Relaxed structures: Fm-3m HfO2(110) on Ia-3 In2O3(110)

4 cells of HfO2(110) on 1 of In2O3(110), with [1-11] along [1-1-1]; the film is strained by +0.7% and +0.7% in the plane and −0.5% along its normal. The learned potential PET-MAD placed the film on the substrate, for up to three pairs of terminations. DFT then relaxed up to 6 Å on each side of the interface, with the rest of the substrate held and the rest of the film rigid, and the same atoms of each slab alone.

The interface (44 Hf, 48 In and 160 O atoms), relaxed in r2SCAN+rVV10:
252
Lattice="8.7904 0 0 -2.9301 8.2877 0 0 0 53.76" pbc="T T F"
O 0.902 1.306 7.04
O 0.32 7.02 7.032
O 5.418 1.057 7.14
O 3.664 4.838 7.21
In 7.545 1.299 7.34
In 4.798 3.086 7.256
O 6.845 3.385 7.287
In 1.691 5.518 7.306
O 5 7.516 7.33
In -1.684 7.495 7.478
O 0.865 4.147 8.621
In 4.213 0.156 8.657
O 3.604 2.319 8.777
O 6.551 5.867 8.909
In 4.423 6.233 8.897
In 1.469 2.082 8.955
O 2.29 6.598 9.052
In -1.246 4.022 9.204
O 2.134 0.012 9.307
O -0.659 1.901 9.338
In 1.678 5.042 10.541
O 5.002 0.757 10.597
O 3.889 4.952 10.616
O 5.015 7.529 10.601
In 4.196 2.835 10.804
In -1.663 6.976 10.767
O 1.969 2.919 10.931
O 6.278 3.258 10.869
O -0.416 5.165 10.918
In 7.112 1.171 11.028
O -0.69 8.175 12.231
O 1.973 6.181 12.295
In 4.199 6.355 12.313
O -0.429 2.224 12.49
In 4.395 0 12.554
In -1.465 4.144 12.554
O 6.29 6.064 12.618
In 1.661 1.933 12.795
O 3.887 2.107 12.814
O 6.55 0.113 12.877
In -1.269 7.113 14.108
O 6.29 3.129 14.185
O -0.429 5.049 14.249
O 3.887 5.387 14.189
In 7.522 1.314 14.348
In 1.661 5.458 14.348
O 1.973 3.35 14.448
O 0.853 0.757 14.512
O 0.853 7.533 14.508
In 4.199 3.247 14.589
O 3.783 8.286 15.819
In 7.129 4.283 15.902
O -2.24 6.439 15.883
O 3.62 1.735 16.079
In 1.465 2.072 16.143
In 4.395 6.216 16.143
O -0.69 2.408 16.207
O 2.24 5.992 16.402
In 1.661 8.149 16.384
O 5.007 4.146 16.466
In 7.522 0.897 17.697
O 0.957 0.794 17.837
O 2.077 3.387 17.774
O -0.853 4.899 17.777
In 4.199 2.83 17.937
In -1.662 6.974 17.937
O 0.429 7.383 18.037
O 5.431 1.015 18.101
O 4.903 7.044 18.097
In 1.269 5.319 18.178
O 5.17 4.031 19.408
O 7.833 2.037 19.472
In 1.269 2.211 19.491
In 4.395 0 19.732
In -1.465 4.144 19.732
O 2.501 6.368 19.668
O 3.36 1.92 19.795
In 4.592 6.077 19.972
O -1.973 6.25 19.991
O 0.69 4.257 20.055
In 4.592 2.969 21.285
O 5.431 0.905 21.426
O 0.957 1.243 21.366
O 0.429 7.272 21.362
In 7.522 1.314 21.526
In 1.661 5.458 21.526
O 4.903 7.494 21.626
O 6.713 3.389 21.686
O 3.783 4.901 21.689
In -1.661 7.391 21.767
O 3.604 2.302 23.035
O 0.863 4.15 22.986
In 4.185 0.136 23.07
O 6.552 5.87 23.246
In 1.458 2.083 23.295
In 4.395 6.215 23.337
O 2.244 6.554 23.393
In -1.244 4.005 23.536
O 2.066 0.005 23.638
O 8.101 1.841 23.567
O 4.923 0.756 24.944
In 1.694 5.072 24.907
O 5.016 7.512 24.968
In 4.192 2.851 25.058
O 3.88 4.965 25.067
In -1.661 6.959 25.078
O 1.936 2.911 25.229
O 6.301 3.229 25.17
O -0.39 5.152 25.244
In 7.074 1.147 25.293
O -0.757 8.156 26.629
In -1.377 4.088 26.841
O 1.933 6.121 26.805
In 4.232 6.385 26.787
O -0.511 2.071 26.918
O 6.365 6 26.902
In 4.34 0.023 26.979
O 6.442 0.147 27.082
In 1.601 1.935 27.064
O 3.868 2.195 27.086
O 6.441 3.247 28.505
O -0.497 5.104 28.54
O 3.798 5.117 28.515
Hf -1.514 7.144 28.461
O 1.922 3.312 28.62
O 5.121 7.349 28.701
Hf 7.331 1.1 28.786
Hf 4.44 3.18 28.814
Hf 1.6 5.355 28.807
O 0.601 7.391 28.843
O 1.003 0.855 28.893
O 5.249 1.159 29.101
O -0.619 2.382 30.291
O 2.474 6.446 30.336
O -1.884 6.473 30.369
Hf 1.507 2.167 30.515
O 3.62 2.57 30.497
Hf -1.329 4.306 30.464
Hf 4.579 6.367 30.476
Hf 4.456 0.026 30.575
O 6.91 0.162 30.638
O 0.887 4.446 30.605
O 5.363 4.409 30.575
O 2.507 0.403 30.957
O 0.605 1.065 32.267
O 5.077 1.079 32.288
O 6.618 3.076 32.295
Hf 4.459 3.237 32.321
O -0.815 5.187 32.301
O 3.622 5.18 32.297
O 0.815 7.135 32.338
O 5.244 7.107 32.298
Hf -1.362 7.37 32.295
Hf 7.352 1.157 32.368
O 2.172 3.08 32.372
Hf 1.551 5.207 32.4
O 2.291 0.121 34.109
Hf 4.485 0.118 34.109
O 6.682 0.114 34.109
O -0.639 2.193 34.109
Hf 1.555 2.19 34.109
O 3.751 2.186 34.109
Hf -1.375 4.262 34.109
O 0.821 4.258 34.109
O 5.221 4.265 34.109
O -2.109 6.33 34.109
O 2.291 6.337 34.109
Hf 4.485 6.334 34.109
O 0.821 1.15 35.881
O 5.221 1.157 35.881
Hf 7.416 1.154 35.882
O 2.291 3.229 35.881
Hf 4.485 3.226 35.882
O 6.682 3.222 35.881
O -0.639 5.301 35.881
Hf 1.555 5.298 35.882
O 3.751 5.294 35.881
Hf -1.375 7.37 35.882
O 0.821 7.366 35.881
O 5.221 7.373 35.881
O 2.291 0.121 37.653
Hf 4.485 0.118 37.654
O 6.682 0.114 37.653
O -0.639 2.193 37.653
Hf 1.555 2.19 37.654
O 3.751 2.186 37.653
Hf -1.375 4.262 37.654
O 0.821 4.258 37.653
O 5.221 4.265 37.653
O -2.109 6.33 37.653
O 2.291 6.337 37.653
Hf 4.485 6.334 37.654
O 0.821 1.15 39.425
O 5.221 1.157 39.425
Hf 7.416 1.154 39.425
O 2.291 3.229 39.425
Hf 4.485 3.226 39.425
O 6.682 3.222 39.425
O -0.639 5.301 39.425
Hf 1.555 5.298 39.425
O 3.751 5.294 39.425
Hf -1.375 7.37 39.425
O 0.821 7.366 39.425
O 5.221 7.373 39.425
O 2.291 0.121 41.197
Hf 4.485 0.118 41.197
O 6.682 0.114 41.197
O -0.639 2.193 41.197
Hf 1.555 2.19 41.197
O 3.751 2.186 41.197
Hf -1.375 4.262 41.197
O 0.821 4.258 41.197
O 5.221 4.265 41.197
O -2.109 6.33 41.197
O 2.291 6.337 41.197
Hf 4.485 6.334 41.197
Hf 7.431 1.179 42.858
O 5.391 1.398 42.902
Hf 4.501 3.251 42.858
O 2.461 3.47 42.902
Hf 1.571 5.323 42.858
O -0.469 5.542 42.902
Hf -1.359 7.395 42.858
O 5.391 7.614 42.902
O 0.986 1.379 43.057
O 6.846 3.451 43.057
O 3.916 5.522 43.057
O 0.986 7.594 43.057
O 7.861 1.779 44.823
O 4.93 3.851 44.823
O 2 5.923 44.823
O -0.93 7.995 44.823
O 3.441 1.742 44.889
O 0.511 3.814 44.889
O 6.372 5.886 44.889
O 3.441 7.958 44.889
Hf 1.323 1.853 45.115
Hf 7.184 3.925 45.115
Hf 4.253 5.997 45.115
Hf 1.323 8.069 45.115
Hf 7.151 0.774 46.393
Hf 4.221 2.846 46.393
Hf 1.291 4.918 46.393
Hf -1.639 6.99 46.393
O 0.569 0.792 46.662
O 5.042 0.895 46.728
O 6.43 2.864 46.662
O 2.112 2.967 46.728
O 3.5 4.936 46.662
O -0.818 5.039 46.728
O 0.569 7.008 46.662
O 5.042 7.111 46.728

The strained slab of Fm-3m HfO2(110) alone (44 Hf and 88 O atoms), relaxed in r2SCAN+rVV10:
132
Lattice="8.7904 0 0 -2.9301 8.2877 0 0 0 32" pbc="T T F"
O 5.045 0.913 6.948
O 2.115 2.985 6.947
O -0.815 5.058 6.948
O 5.045 7.128 6.947
O 0.576 0.81 7.005
O 6.437 2.88 7.006
O 3.506 4.953 7.006
O 0.576 7.024 7.007
Hf 7.161 0.797 7.277
Hf 4.231 2.869 7.277
Hf 1.301 4.941 7.277
Hf -1.63 7.013 7.277
Hf 1.334 1.88 8.549
Hf 7.194 3.952 8.549
Hf 4.264 6.024 8.549
Hf 1.334 8.096 8.55
O 3.464 1.784 8.795
O 7.885 1.821 8.83
O 0.533 3.856 8.794
O 4.955 3.893 8.83
O 6.394 5.928 8.795
O 2.025 5.965 8.83
O -0.906 8.037 8.83
O 3.463 8 8.794
O 0.987 1.39 10.605
O 6.847 3.461 10.606
O 3.917 5.533 10.605
O 0.986 7.605 10.606
Hf 7.437 1.189 10.783
O 5.395 1.408 10.753
Hf 4.507 3.261 10.783
O 2.464 3.479 10.753
Hf 1.577 5.332 10.783
O -0.465 5.552 10.753
Hf -1.354 7.405 10.783
O 5.394 7.623 10.752
O 2.294 0.131 12.455
Hf 4.488 0.128 12.455
O 6.684 0.123 12.455
O -0.637 2.203 12.455
Hf 1.558 2.2 12.455
O 3.754 2.195 12.455
Hf -1.372 4.271 12.455
O 0.824 4.267 12.455
O 5.224 4.274 12.455
O -2.106 6.339 12.455
O 2.294 6.346 12.455
Hf 4.488 6.343 12.455
O 0.824 1.159 14.227
O 5.224 1.167 14.227
Hf 7.418 1.164 14.227
O 2.294 3.238 14.227
Hf 4.488 3.236 14.227
O 6.684 3.231 14.227
O -0.637 5.31 14.227
Hf 1.558 5.307 14.227
O 3.754 5.303 14.227
Hf -1.372 7.379 14.227
O 0.824 7.375 14.227
O 5.224 7.382 14.227
O 2.294 0.131 15.999
Hf 4.488 0.128 15.999
O 6.684 0.123 15.999
O -0.637 2.203 15.999
Hf 1.558 2.2 15.999
O 3.754 2.195 15.999
Hf -1.372 4.271 15.999
O 0.824 4.267 15.999
O 5.224 4.274 15.999
O -2.106 6.339 15.999
O 2.294 6.346 15.999
Hf 4.488 6.343 15.999
O 0.824 1.159 17.771
O 5.224 1.167 17.771
Hf 7.418 1.164 17.771
O 2.294 3.238 17.771
Hf 4.488 3.236 17.771
O 6.684 3.231 17.771
O -0.637 5.31 17.771
Hf 1.558 5.307 17.771
O 3.754 5.303 17.771
Hf -1.372 7.379 17.771
O 0.824 7.375 17.771
O 5.224 7.382 17.771
O 2.294 0.131 19.543
Hf 4.488 0.128 19.543
O 6.684 0.123 19.543
O -0.637 2.203 19.543
Hf 1.558 2.2 19.543
O 3.754 2.195 19.543
Hf -1.372 4.271 19.543
O 0.824 4.267 19.543
O 5.224 4.274 19.543
O -2.106 6.339 19.543
O 2.294 6.346 19.543
Hf 4.488 6.343 19.543
Hf 7.434 1.189 21.203
O 5.394 1.408 21.248
Hf 4.504 3.261 21.203
O 2.464 3.479 21.248
Hf 1.574 5.333 21.203
O -0.466 5.551 21.248
Hf -1.356 7.405 21.203
O 5.394 7.623 21.248
O 0.989 1.388 21.403
O 6.849 3.46 21.403
O 3.919 5.532 21.403
O 0.989 7.604 21.403
O 3.444 1.752 23.235
O 7.863 1.789 23.169
O 0.514 3.823 23.235
O 4.933 3.861 23.169
O 2.003 5.933 23.169
O 6.375 5.895 23.235
O -0.927 8.005 23.169
O 3.444 7.967 23.235
Hf 1.326 1.863 23.461
Hf 7.186 3.935 23.461
Hf 4.256 6.007 23.461
Hf 1.326 8.079 23.461
Hf 7.154 0.784 24.739
Hf 4.224 2.856 24.739
Hf 1.294 4.928 24.739
Hf -1.636 6.999 24.739
O 0.572 0.801 25.008
O 6.433 2.873 25.008
O 3.502 4.945 25.008
O 0.572 7.017 25.008
O 5.045 0.905 25.074
O 2.115 2.977 25.074
O -0.815 5.049 25.074
O 5.045 7.121 25.074

The interface (44 Hf, 48 In and 160 O atoms), relaxed in r2SCAN+rVV10:
252
Lattice="8.7904 0 0 -2.9301 8.2877 0 0 0 53.76" pbc="T T F"
O 7.971 2.082 7.018
O 5.238 4.043 6.959
O 3.271 1.745 7.189
O 2.665 6.654 7.189
In 1.256 2.319 7.257
In -1.455 4.167 7.379
In 1.458 8.286 7.372
O 0.714 4.318 7.471
In 4.649 6.015 7.548
O -2.014 6.248 7.492
In 4.574 2.972 8.7
O 5.415 0.959 8.944
O 0.418 7.234 8.886
O 0.979 1.196 8.981
In 7.533 1.316 9.035
In 1.666 5.467 8.961
O 3.728 4.884 9.19
O 4.901 7.501 9.184
O 6.699 3.355 9.266
In -1.678 7.342 9.281
O 3.621 2.295 10.541
O 0.862 4.142 10.481
In 4.191 0.141 10.618
O 6.532 5.861 10.785
In 4.378 6.213 10.844
In 1.471 2.06 10.879
O 2.234 6.554 10.88
O 8.112 1.843 11.113
In -1.255 3.996 11.094
O -0.832 8.263 11.165
In 1.661 5.041 12.386
O 5.007 0.755 12.467
O 3.887 4.938 12.527
O 5.007 7.531 12.463
In 4.199 2.83 12.626
In -1.662 6.974 12.626
O 6.29 3.239 12.726
O 1.973 2.9 12.786
O -0.429 5.159 12.79
In 7.129 1.175 12.867
O -0.69 8.175 14.097
O 1.973 6.181 14.161
In 4.199 6.355 14.18
In 4.395 0 14.421
O -0.429 2.224 14.357
In -1.465 4.144 14.421
O 6.29 6.064 14.484
O 6.55 0.113 14.744
In 1.661 1.933 14.661
O 3.887 2.107 14.68
In -1.269 7.113 15.974
O 6.29 3.129 16.051
O -0.429 5.049 16.115
O 3.887 5.387 16.055
In 7.522 1.314 16.215
In 1.661 5.458 16.215
O 1.973 3.35 16.315
O 0.853 0.757 16.378
O 0.853 7.533 16.375
In 4.199 3.247 16.456
O -2.24 6.439 17.75
O 3.783 8.286 17.686
In 7.129 4.283 17.769
O 3.62 1.735 17.946
In 1.465 2.072 18.009
In 4.395 6.216 18.009
O -0.69 2.408 18.073
In 1.661 8.149 18.25
O 5.007 4.146 18.333
O 2.24 5.992 18.269
In 7.522 0.897 19.563
O 2.077 3.387 19.64
O -0.853 4.899 19.644
O 0.957 0.794 19.704
In 4.199 2.83 19.804
In -1.662 6.974 19.804
O 0.429 7.383 19.904
O 5.431 1.015 19.967
In 1.269 5.319 20.044
O 4.903 7.044 19.963
O 7.833 2.037 21.338
O 5.17 4.031 21.275
In 1.269 2.211 21.357
O 2.501 6.368 21.534
In 4.395 0 21.598
In -1.465 4.144 21.598
O 3.36 1.92 21.662
In 4.592 6.077 21.839
O 0.69 4.257 21.921
O -1.973 6.25 21.858
In 4.602 2.972 23.132
O 0.967 1.225 23.202
O 0.428 7.279 23.23
O 5.433 0.901 23.285
In 7.519 1.297 23.363
In 1.661 5.468 23.41
O 6.718 3.383 23.533
O 4.891 7.486 23.497
O 3.782 4.899 23.565
In -1.669 7.383 23.619
O 3.658 2.291 24.902
O 0.847 4.161 24.877
In 4.217 0.135 24.951
In 1.479 2.103 25.106
O 6.532 5.904 25.101
In 4.367 6.207 25.216
O 2.216 6.546 25.276
O 8.116 1.8 25.382
In -1.256 4.026 25.375
O 2.095 0.037 25.477
O 4.939 0.728 26.894
In 4.252 2.909 26.896
In 1.612 5.042 26.885
O 3.821 4.973 26.945
In -1.611 7.085 26.923
O 4.981 7.413 26.916
O 1.946 2.818 27.038
O 6.367 3.218 27
In 7.099 1.094 27.09
O -0.51 5.193 27.104
O 2.137 6.407 28.51
O 2.273 0.124 28.563
O -0.558 2.107 28.609
O -2.214 6.34 28.743
O 3.796 2.213 28.829
Hf -1.442 4.143 28.8
Hf 4.361 6.198 28.775
Hf 4.398 0.086 28.915
O 6.567 0.095 28.974
Hf 1.543 2.143 28.955
O 0.82 4.147 29.026
O 5.289 4.368 29.123
O 3.451 5.186 30.511
Hf -1.52 7.223 30.526
O 0.643 7.187 30.539
O 0.676 0.943 30.579
Hf 7.388 1.034 30.595
O 6.651 2.933 30.582
Hf 4.447 3.176 30.59
O -0.913 5.154 30.578
Hf 1.423 5.266 30.574
O 5.095 7.106 30.589
O 4.976 1.009 30.66
O 2.267 2.941 30.685
O 0.829 4.357 32.342
O 5.248 4.351 32.301
Hf 4.407 0.093 32.444
O 2.327 0.189 32.388
O 6.74 0.183 32.366
Hf 1.533 2.116 32.444
O -0.569 2.265 32.444
Hf -1.417 4.194 32.39
Hf 4.414 6.298 32.399
O -2.074 6.423 32.397
O 2.315 6.439 32.429
O 3.81 2.255 32.467
O 0.749 1.072 34.182
O 5.149 1.079 34.182
Hf 7.343 1.076 34.182
Hf 4.413 3.148 34.182
O 6.609 3.144 34.182
O 2.218 3.151 34.182
O -0.712 5.223 34.182
Hf 1.483 5.22 34.182
O 3.679 5.216 34.182
Hf -1.447 7.292 34.182
O 0.749 7.288 34.182
O 5.149 7.295 34.182
O 2.218 0.043 35.954
Hf 4.413 0.04 35.955
O 6.609 0.036 35.954
O -0.712 2.115 35.954
Hf 1.483 2.112 35.955
O 3.679 2.108 35.954
Hf -1.447 4.184 35.955
O 0.749 4.18 35.954
O 5.149 4.187 35.954
O -2.181 6.252 35.954
O 2.218 6.259 35.954
Hf 4.413 6.256 35.955
O 0.749 1.072 37.726
O 5.149 1.079 37.726
Hf 7.343 1.076 37.727
Hf 4.413 3.148 37.727
O 6.609 3.144 37.726
O 2.218 3.151 37.726
O -0.712 5.223 37.726
Hf 1.483 5.22 37.727
O 3.679 5.216 37.726
Hf -1.447 7.292 37.727
O 0.749 7.288 37.726
O 5.149 7.295 37.726
O 2.218 0.043 39.498
Hf 4.413 0.04 39.498
O 6.609 0.036 39.498
O -0.712 2.115 39.498
Hf 1.483 2.112 39.498
O 3.679 2.108 39.498
Hf -1.447 4.184 39.498
O 0.749 4.18 39.498
O 5.149 4.187 39.498
O -2.181 6.252 39.498
O 2.218 6.259 39.498
Hf 4.413 6.256 39.498
O 0.749 1.072 41.27
O 5.149 1.079 41.27
Hf 7.343 1.076 41.27
Hf 4.413 3.148 41.27
O 6.609 3.144 41.27
O 2.218 3.151 41.27
O -0.712 5.223 41.27
Hf 1.483 5.22 41.27
O 3.679 5.216 41.27
Hf -1.447 7.292 41.27
O 0.749 7.288 41.27
O 5.149 7.295 41.27
Hf 4.429 0.066 42.931
Hf 1.499 2.138 42.931
Hf -1.431 4.21 42.931
Hf 4.429 6.282 42.931
O 2.389 0.284 42.975
O -0.541 2.356 42.975
O 5.319 4.428 42.975
O 2.389 6.5 42.975
O 6.774 0.265 43.13
O 3.844 2.337 43.13
O 0.914 4.409 43.13
O -2.016 6.481 43.13
O 4.858 0.666 44.896
O 1.928 2.738 44.896
O -1.002 4.81 44.896
O 4.858 6.881 44.896
O 0.439 0.628 44.962
O 6.299 2.7 44.962
O 3.369 4.772 44.962
O 0.439 6.844 44.962
Hf 7.111 0.74 45.188
Hf 4.181 2.812 45.188
Hf 1.251 4.884 45.188
Hf -1.679 6.955 45.188
Hf 1.219 1.732 46.466
Hf 7.079 3.804 46.466
Hf 4.149 5.876 46.466
Hf 1.219 7.948 46.466
O 3.427 1.75 46.735
O 0.497 3.822 46.735
O 6.357 5.894 46.735
O 3.427 7.966 46.735
O 7.9 1.854 46.801
O 4.97 3.925 46.801
O 2.039 5.997 46.801
O -0.891 8.069 46.801
